Crystal record: InBSBr4 (F-43m)

This crystal was modelled from InBSeF4 (F-43m; itself a randomly generated crystal) by replacing Se by S, then replacing F by Br.

How was it computed?
Structure relaxed by PBEsol in the program Quantum ESPRESSO. Relaxed separately: the machine-learned potential PET-MAD-S 1.6 and PBE (VASP).

Computing times, on virtual CPUs of a shared server
Method | k-points | One run
PBEsol (Quantum ESPRESSO) | 10×10×10 | 3.2 min on 6 CPUs
PBE (VASP) | 10×10×10 | not given
r2SCAN (VASP) | 10×10×10 | not given
PET-MAD-S 1.6 | n/a | under 1 s on 1 CPU
One run is the wall time to compute the 7-atom cell from scratch, at fixed geometry with those k-points, plus any analysis of its bands, orbitals and charges, which differs between methods.

A machine-learned potential finds that this structure, once disturbed, distorts and gains at least 340 meV per atom. The density of states is a broadened average over interpolated bands, and can be 20% or more from the value at the Fermi level itself. The formation energy's elemental references include the Br2 molecule and the S8 molecule.

Where are the atoms?
The crystal is cubic, F-43m (No. 216), with a = 9.342 Å. Its sites are B 4d (1/4, 1/4, 3/4); Br 16e (0.127, 0.127, 0.873); S 4b (0, 0, 1/2); In 4c (1/4, 1/4, 1/4).

What does the calculation predict?
Property | Method and value
Formation energy (eV/atom) | PBEsol gives −0.012, PET-MAD-S 1.6 gives −0.067
Volume per atom (Å³) | PBEsol gives 29.12, PET-MAD-S 1.6 gives 31.24, PBE gives 32.65
Density of states at E_F (states/eV per atom) | PBEsol gives 1.89, PBE gives 2.02
Highest phonon at Γ (cm⁻¹) | PET-MAD-S 1.6 gives 600

It has no band gap in PBEsol, and the states at the Fermi level are mainly S p and Br p.

What is known of its stability?
At 0 K, local-orbital PBE in the program CP2K finds it unstable, with imaginary vibration at the zone centre (down to 79i cm⁻¹).